Relaxed structures from a DFT study of the gas-phase addition MoO2Cl2 + Si2H6 → Mo(SiH3O)2Cl2

They can include metastable forms and fragments. Learned potentials proposed many of the starting structures.

A free molecule (2 Cl, 6 H, 1 Mo, 2 O and 2 Si atoms, triplet), relaxed in ωB97X-D3(BJ):
13
pbc="F F F"
Mo -0.259 0.864 -0.855
Cl -0.768 1.931 -2.775
Cl -0.186 -1.312 -1.487
O -1.576 0.805 0.449
Si -2.504 -0.437 1.065
H -3.319 -1.034 -0.018
H -3.382 0.159 2.1
H -1.619 -1.46 1.672
O 1.457 1.091 -0.194
Si 2.757 0.059 -0.031
H 3.853 0.846 0.582
H 3.167 -0.442 -1.364
H 2.381 -1.07 0.854

A free molecule (2 Cl, 6 H, 1 Mo, 2 O and 2 Si atoms, singlet), relaxed in ωB97X-D3(BJ):
13
pbc="F F F"
Mo 0.286 0.152 1.08
Cl -0.94 -1.635 0.422
Cl 0.454 -0.209 3.303
O -0.822 1.543 0.573
Si -2.353 1.608 -0.088
H -3.304 0.889 0.792
H -2.328 0.994 -1.437
H -2.719 3.041 -0.181
O 1.833 -0.109 0.102
Si 2.353 -1.319 -0.922
H 3.736 -0.972 -1.327
H 2.336 -2.616 -0.207
H 1.467 -1.367 -2.109
